Relaxed structures: P213 OsSi(100) on Fd-3m Si(111)

3 cells of OsSi(100) on 5 of Si(111), with [011] along [1-21]; the film is strained by −0.9% and −4.6% in the plane and +4.2% along its normal. The learned potential PET-MAD placed the film on the substrate, for up to three pairs of terminations. DFT then relaxed up to 6 Å on each side of the interface, with the rest of the substrate held and the rest of the film rigid, and the same atoms of each slab alone.

The interface (5 H, 60 Os and 140 Si atoms), relaxed in r2SCAN+rVV10:
205
Lattice="0 6.6516 0 -9.6007 -3.3258 0 0 0 64" pbc="T T F"
H -9.589 -3.32 7.541
H -7.669 0.006 7.541
H -3.829 0.006 7.541
H -5.749 3.332 7.541
H -1.909 3.332 7.541
Si -9.592 -3.322 9.035
Si -7.672 0.004 9.035
Si -3.832 0.004 9.035
Si -5.752 3.33 9.035
Si -1.911 3.33 9.035
Si -7.673 -2.215 9.791
Si -9.593 1.111 9.791
Si -5.753 1.111 9.791
Si -1.913 1.111 9.791
Si -3.833 4.437 9.791
Si -7.671 -2.214 12.14
Si -9.591 1.112 12.14
Si -5.751 1.112 12.14
Si -1.911 1.112 12.14
Si -3.831 4.438 12.14
Si -9.591 -1.106 12.919
Si -5.751 -1.106 12.919
Si -7.671 2.22 12.919
Si -3.831 2.22 12.919
Si -1.911 5.546 12.919
Si -5.76 -1.109 15.266
Si -7.681 2.217 15.266
Si -3.84 2.217 15.266
Si 0 2.217 15.266
Si -1.92 5.543 15.266
Si -7.681 0 16.05
Si -3.84 0 16.05
Si 0 0 16.05
Si -5.76 3.326 16.05
Si -1.92 3.326 16.05
Si -7.681 0 18.402
Si -3.84 0 18.402
Si 0 0 18.402
Si -5.76 3.326 18.402
Si -1.92 3.326 18.402
Si -7.681 -2.217 19.186
Si -5.76 1.109 19.186
Si -1.92 1.109 19.186
Si -3.84 4.434 19.186
Si 0 4.434 19.186
Si -7.681 -2.217 21.537
Si -5.76 1.109 21.537
Si -1.92 1.109 21.537
Si -3.84 4.434 21.537
Si 0 4.434 21.537
Si -5.76 -1.109 22.321
Si -7.681 2.217 22.321
Si -3.84 2.217 22.321
Si 0 2.217 22.321
Si -1.92 5.543 22.321
Si -5.76 -1.109 24.673
Si -7.681 2.217 24.673
Si -3.84 2.217 24.673
Si 0 2.217 24.673
Si -1.92 5.543 24.673
Si -7.681 0 25.457
Si -3.84 0 25.457
Si 0 0 25.457
Si -5.76 3.326 25.457
Si -1.92 3.326 25.457
Si -7.656 0.017 27.815
Si -3.863 0.002 27.796
Si -9.523 3.307 27.843
Si -5.826 3.3 27.829
Si -1.912 3.35 27.789
Si -1.879 1.097 28.394
Si -3.899 4.406 28.453
Si -7.659 -2.138 28.736
Si -9.597 1.076 28.669
Si -5.735 1.1 28.715
Si -1.76 0.89 30.656
Si -3.972 4.26 30.742
Si -7.619 -1.127 30.956
Si -9.53 0.924 31.066
Si -6.017 0.882 31.112
Si -2.083 5.399 31.367
Si -3.277 2.261 31.788
Si -7.748 2.172 31.961
Si -0.221 1.83 32.056
Si -5.436 -1.372 32.249
Os -7.718 -2.303 33.135
Os -4.738 0.87 33.241
Os -1.323 3.856 33.152
Si -2.534 -0.177 33.476
Si -5.585 3.148 33.684
Si -8.734 -0.161 33.788
Si -0.042 5.811 34.17
Si -3.104 2.602 34.256
Si -6.349 -0.586 34.437
Os -0.807 1.379 34.467
Os -7.314 1.597 34.488
Os -3.996 4.84 34.522
Os -3.248 0.784 35.804
Os -0.073 4.03 35.83
Os -6.436 4.117 35.796
Si -8.634 -1.674 36.103
Si -5.425 1.698 36.096
Si -2.214 4.991 36.093
Si -4.777 -1.055 36.76
Si -1.607 2.242 36.769
Si -8.032 2.272 36.754
Os -7.135 0.049 37.015
Os -0.757 0.002 37.018
Os -3.953 3.354 37.028
Os -7.915 -2.522 38.288
Os -4.709 0.803 38.294
Os -1.515 4.117 38.299
Si -8.945 -0.091 38.555
Si -2.552 -0.095 38.561
Si -5.752 3.236 38.558
Si -6.361 -0.68 39.277
Si -9.561 2.646 39.277
Si -3.16 2.646 39.277
Os -7.189 1.562 39.504
Os -0.788 1.562 39.504
Os -3.989 4.887 39.504
Os -3.212 0.762 40.759
Os -6.412 4.087 40.759
Os -0.012 4.087 40.759
Si -8.578 -1.688 41.018
Si -5.378 1.638 41.018
Si -2.178 4.964 41.018
Si -4.778 -1.085 41.745
Si -7.978 2.241 41.745
Si -1.577 2.241 41.745
Os -7.149 -0.004 41.977
Os -0.749 -0.004 41.977
Os -3.949 3.322 41.977
Os -7.922 -2.533 43.234
Os -4.722 0.793 43.234
Os -1.522 4.119 43.234
Si -8.959 -0.085 43.487
Si -2.558 -0.085 43.487
Si -5.758 3.24 43.487
Si -6.361 -0.68 44.22
Si -9.561 2.646 44.22
Si -3.16 2.646 44.22
Os -7.189 1.562 44.447
Os -0.788 1.562 44.447
Os -3.989 4.887 44.447
Os -3.212 0.762 45.702
Os -6.412 4.087 45.702
Os -0.012 4.087 45.702
Si -8.578 -1.688 45.961
Si -5.378 1.638 45.961
Si -2.178 4.964 45.961
Si -4.778 -1.085 46.688
Si -7.978 2.241 46.688
Si -1.577 2.241 46.688
Os -7.149 -0.004 46.92
Os -0.749 -0.004 46.92
Os -3.949 3.322 46.92
Os -7.922 -2.533 48.177
Os -4.722 0.793 48.177
Os -1.522 4.119 48.177
Si -8.959 -0.085 48.431
Si -2.558 -0.085 48.431
Si -5.758 3.24 48.431
Si -6.361 -0.68 49.163
Si -9.561 2.646 49.163
Si -3.16 2.646 49.163
Os -7.189 1.562 49.39
Os -0.788 1.562 49.39
Os -3.989 4.887 49.39
Os -3.212 0.762 50.645
Os -6.412 4.087 50.645
Os -0.012 4.087 50.645
Si -8.578 -1.688 50.904
Si -5.378 1.638 50.904
Si -2.178 4.964 50.904
Si -4.778 -1.085 51.631
Si -7.978 2.241 51.631
Si -1.577 2.241 51.631
Os -7.133 -0.014 51.836
Os -0.733 -0.014 51.836
Os -3.933 3.312 51.836
Os -7.932 -2.505 53.109
Os -4.731 0.821 53.109
Os -1.531 4.146 53.109
Si -8.958 -0.05 53.344
Si -2.558 -0.05 53.344
Si -5.758 3.276 53.344
Si -6.358 -0.689 54.136
Si -9.558 2.637 54.136
Si -3.158 2.637 54.136
Os -7.224 1.592 54.213
Os -0.823 1.592 54.213
Os -4.024 4.918 54.213
Os -3.216 0.619 55.571
Os -6.416 3.945 55.571
Os -0.016 3.945 55.571
Si -8.569 -1.69 55.846
Si -5.369 1.636 55.846
Si -2.168 4.962 55.846
Si -4.765 -1.097 56.513
Os -6.942 -0.008 56.476
Os -0.541 -0.008 56.476
Si -7.966 2.228 56.513
Si -1.565 2.228 56.513
Os -3.742 3.317 56.476

The strained slab of P213 OsSi(100) alone (60 Os and 60 Si atoms), relaxed in r2SCAN+rVV10:
120
Lattice="0 6.6516 0 -9.6007 -3.3258 0 0 0 36" pbc="T T F"
Si -8.919 -0.117 6.51
Si -2.519 -0.117 6.51
Si -5.719 3.209 6.51
Os -7.934 -2.381 6.583
Os -4.733 0.945 6.583
Os -1.533 4.271 6.583
Si -6.364 -0.733 7.106
Si -9.564 2.593 7.106
Si -3.163 2.593 7.106
Os -7.279 1.522 7.501
Os -0.879 1.522 7.501
Os -4.079 4.848 7.501
Os -9.542 0.702 8.838
Os -3.142 0.703 8.838
Os -6.342 4.028 8.838
Si -8.543 -1.707 8.914
Si -5.343 1.619 8.914
Si -2.143 4.945 8.914
Si -4.703 -1.101 9.742
Si -7.904 2.225 9.742
Si -1.503 2.225 9.742
Os -7.092 -0.039 9.958
Os -0.692 -0.039 9.958
Os -3.892 3.287 9.958
Os -7.887 -2.54 11.231
Os -4.687 0.786 11.231
Os -1.486 4.112 11.231
Si -8.92 -0.118 11.454
Si -2.519 -0.118 11.454
Si -5.72 3.208 11.454
Si -6.333 -0.704 12.205
Si -9.533 2.622 12.205
Si -3.132 2.622 12.205
Os -7.161 1.538 12.431
Os -0.76 1.538 12.431
Os -3.961 4.863 12.431
Os -9.585 0.738 13.686
Os -3.184 0.738 13.686
Os -6.385 4.063 13.686
Si -8.55 -1.712 13.945
Si -5.35 1.614 13.945
Si -2.15 4.94 13.945
Si -4.75 -1.109 14.672
Si -7.95 2.217 14.672
Si -1.549 2.217 14.672
Os -7.121 -0.028 14.904
Os -0.721 -0.028 14.904
Os -3.921 3.298 14.904
Os -7.894 -2.557 16.162
Os -4.694 0.769 16.162
Os -1.494 4.095 16.162
Si -8.931 -0.109 16.415
Si -2.53 -0.11 16.415
Si -5.73 3.216 16.415
Si -6.333 -0.704 17.148
Si -9.533 2.622 17.148
Si -3.132 2.622 17.148
Os -7.161 1.538 17.375
Os -0.76 1.538 17.375
Os -3.961 4.863 17.375
Os -9.585 0.738 18.629
Os -3.184 0.738 18.629
Os -6.385 4.063 18.629
Si -8.55 -1.712 18.889
Si -5.35 1.614 18.889
Si -2.15 4.94 18.889
Si -4.75 -1.109 19.615
Si -7.95 2.217 19.615
Si -1.549 2.217 19.615
Os -7.121 -0.028 19.847
Os -0.721 -0.028 19.847
Os -3.921 3.298 19.847
Os -7.894 -2.557 21.105
Os -4.694 0.769 21.105
Os -1.494 4.095 21.105
Si -8.931 -0.109 21.358
Si -2.53 -0.11 21.358
Si -5.73 3.216 21.358
Si -6.333 -0.704 22.091
Si -9.533 2.622 22.091
Si -3.132 2.622 22.091
Os -7.161 1.538 22.318
Os -0.76 1.538 22.318
Os -3.961 4.863 22.318
Os -9.585 0.738 23.572
Os -3.184 0.738 23.572
Os -6.385 4.063 23.572
Si -8.55 -1.712 23.832
Si -5.35 1.614 23.832
Si -2.15 4.94 23.832
Si -4.75 -1.109 24.558
Si -7.95 2.217 24.558
Si -1.549 2.217 24.558
Os -7.105 -0.038 24.763
Os -0.705 -0.038 24.763
Os -3.905 3.288 24.763
Os -7.904 -2.529 26.037
Os -4.704 0.797 26.037
Os -1.503 4.123 26.037
Si -8.93 -0.074 26.271
Si -2.53 -0.074 26.271
Si -5.73 3.252 26.271
Si -6.33 -0.713 27.064
Os -7.196 1.568 27.141
Os -0.795 1.568 27.141
Si -9.53 2.613 27.064
Si -3.13 2.613 27.064
Os -3.996 4.894 27.141
Os -9.588 0.595 28.499
Os -3.188 0.595 28.499
Os -6.388 3.921 28.499
Si -8.541 -1.714 28.773
Si -5.341 1.612 28.773
Si -2.14 4.938 28.773
Si -4.737 -1.121 29.44
Os -6.914 -0.032 29.403
Os -0.514 -0.032 29.403
Si -7.938 2.204 29.44
Si -1.537 2.204 29.44
Os -3.714 3.293 29.403
